Relaxed structures from a DFT study of one N2 molecule on free-standing graphene with a six-atom hole (one ring) whose 6 rim atoms are replaced by O

They can include metastable forms, forms that only their symmetry keeps from distorting, and reference structures, such as a clean host or a free molecule. Many lattices were held, and may come from another functional. Learned potentials proposed many of the starting structures, and made any amorphous part.

A sheet (60 C, 2 N and 6 O atoms), relaxed in r2SCAN+rVV10:
68
Lattice="14.7365 0 0 -7.3683 12.7622 0 0 0 14" pbc="T T F"
C 3.654 0.694 5.422
C 6.136 0.697 5.423
C 8.618 0.697 5.423
C 11.1 0.694 5.423
O 2.455 1.402 5.421
C 4.898 1.393 5.422
C 7.377 1.411 5.423
C 9.856 1.393 5.423
O 12.3 1.402 5.422
O 0.009 2.814 5.419
C 2.441 2.795 5.418
C 4.91 2.819 5.422
C 7.377 2.819 5.424
C 9.844 2.82 5.423
C 12.313 2.795 5.419
C -1.205 3.499 5.413
C 1.223 3.499 5.414
C 3.668 3.523 5.42
C 6.136 3.528 5.423
C 8.618 3.528 5.424
C 11.086 3.523 5.421
C -1.221 4.926 5.414
C 1.239 4.926 5.415
C 3.685 4.942 5.421
C 11.069 4.942 5.42
C 6.143 4.956 5.423
C 8.611 4.956 5.423
C -2.442 5.65 5.417
C 0.009 5.649 5.416
C 2.46 5.65 5.419
C 4.923 5.661 5.422
C 7.377 5.676 5.423
C 9.831 5.66 5.422
C -2.445 7.081 5.419
C 0.009 7.066 5.419
C 2.463 7.081 5.42
C 4.926 7.092 5.422
C 7.377 7.093 5.423
C 9.828 7.092 5.421
C -3.683 7.8 5.42
C -1.225 7.785 5.42
C 1.243 7.785 5.42
C 3.701 7.8 5.422
C 6.147 7.816 5.422
C 8.607 7.816 5.422
C -3.7 9.219 5.421
C -1.232 9.214 5.421
C 1.249 9.214 5.421
C 3.718 9.219 5.422
C 6.164 9.243 5.422
C 8.59 9.243 5.422
C -4.927 9.947 5.421
C -2.459 9.923 5.421
C 0.009 9.923 5.422
C 2.476 9.923 5.422
C 4.945 9.947 5.422
O 7.377 9.928 5.422
O -4.914 11.34 5.421
C -2.47 11.349 5.422
C 0.009 11.331 5.422
C 2.487 11.349 5.422
O 4.931 11.34 5.422
C -3.714 12.048 5.422
C -1.233 12.045 5.422
C 1.25 12.045 5.423
C 3.731 12.048 5.423
N 0.43 3.61 8.547
N -0.605 3.979 8.587

A sheet (60 C, 2 N and 6 O atoms), relaxed in r2SCAN+rVV10:
68
Lattice="14.7365 0 0 -7.3683 12.7622 0 0 0 14" pbc="T T F"
O 4.918 11.345 5.847
C 3.642 0.7 5.864
C 6.124 0.703 5.871
C 8.606 0.703 5.871
C 11.088 0.699 5.867
O 2.444 1.408 5.851
C 4.886 1.399 5.868
C 7.365 1.417 5.871
C 9.844 1.398 5.87
O 12.288 1.407 5.867
O -0.004 2.819 5.866
C 2.429 2.801 5.864
C 4.897 2.825 5.867
C 7.365 2.825 5.871
C 9.832 2.825 5.871
C 12.301 2.801 5.869
C -1.217 3.505 5.869
C 1.21 3.504 5.868
C 3.656 3.529 5.867
C 6.124 3.534 5.87
C 8.606 3.534 5.871
C 11.074 3.529 5.871
C -1.233 4.932 5.87
C 1.227 4.931 5.87
C 3.673 4.948 5.87
C 11.057 4.948 5.871
C 6.131 4.962 5.871
C 8.599 4.962 5.872
C -2.454 5.655 5.871
C -0.003 5.655 5.871
C 2.447 5.655 5.871
C 4.911 5.667 5.871
C 7.365 5.682 5.871
C 9.818 5.666 5.872
C -2.457 7.087 5.871
C -0.003 7.071 5.871
C 2.45 7.087 5.87
C 4.914 7.098 5.871
C 7.365 7.099 5.871
C 9.815 7.098 5.871
C -3.696 7.806 5.871
C -1.238 7.791 5.871
C 1.231 7.791 5.87
C 3.689 7.806 5.87
C 6.135 7.823 5.871
C 8.594 7.822 5.871
C -3.712 9.225 5.871
C -1.244 9.22 5.871
C 1.237 9.22 5.869
C 3.705 9.225 5.866
C 6.151 9.25 5.868
C 8.578 9.249 5.87
C -2.471 9.929 5.871
C -0.004 9.929 5.87
C 2.464 9.928 5.866
O 7.365 9.935 5.867
C -4.94 9.953 5.87
C 4.932 9.953 5.862
O -4.927 11.346 5.868
C -0.004 11.337 5.871
C -2.483 11.355 5.871
C 2.475 11.355 5.866
C -3.726 12.055 5.869
C -1.245 12.051 5.871
C 1.238 12.05 5.87
C 3.719 12.054 5.862
N 0.316 0.256 8.016
N 6.771 12.423 8.153

A sheet (60 C, 2 N and 6 O atoms), relaxed in r2SCAN+rVV10:
68
Lattice="14.7365 0 0 -7.3683 12.7622 0 0 0 14" pbc="T T F"
N 7.284 12.614 5.737
N 7.363 12.758 6.824
C 3.646 0.703 8.262
C 6.127 0.707 8.262
C 8.609 0.707 8.262
C 11.09 0.703 8.262
O 2.446 1.411 8.262
C 4.889 1.402 8.262
C 7.368 1.42 8.262
C 9.847 1.402 8.262
O 12.29 1.411 8.262
O -0.001 2.824 8.263
C 2.432 2.805 8.262
C 4.901 2.829 8.262
C 7.368 2.828 8.262
C 9.835 2.829 8.262
C 12.304 2.805 8.262
C -1.214 3.509 8.262
C 1.213 3.508 8.262
C 3.659 3.532 8.262
C 6.127 3.537 8.262
C 8.609 3.537 8.262
C 11.077 3.532 8.262
C -1.23 4.935 8.262
C 1.23 4.935 8.262
C 3.676 4.952 8.262
C 6.134 4.966 8.262
C 8.602 4.966 8.262
C 11.06 4.952 8.262
C -2.451 5.659 8.262
C 0 5.658 8.262
C 2.451 5.659 8.262
C 4.914 5.67 8.262
C 7.368 5.686 8.262
C 9.822 5.67 8.262
C -2.454 7.091 8.262
C 0 7.075 8.262
C 2.453 7.091 8.262
C 4.917 7.102 8.262
C 7.368 7.102 8.262
C 9.819 7.102 8.262
C -3.692 7.809 8.262
C -1.234 7.795 8.262
C 1.234 7.795 8.262
C 3.692 7.809 8.262
C 6.138 7.825 8.261
C 8.598 7.825 8.262
C -3.709 9.228 8.262
C -1.241 9.224 8.262
C 1.24 9.223 8.262
C 3.708 9.228 8.262
C 6.154 9.252 8.261
C 8.582 9.252 8.261
C -2.468 9.932 8.262
C 0 9.932 8.262
C 2.467 9.932 8.262
O 7.368 9.937 8.262
C -4.936 9.956 8.261
C 4.936 9.956 8.262
O -4.922 11.349 8.262
C 0 11.34 8.262
O 4.922 11.349 8.262
C -2.479 11.359 8.262
C 2.478 11.358 8.262
C -3.723 12.058 8.262
C -1.242 12.054 8.262
C 1.241 12.054 8.262
C 3.722 12.058 8.262
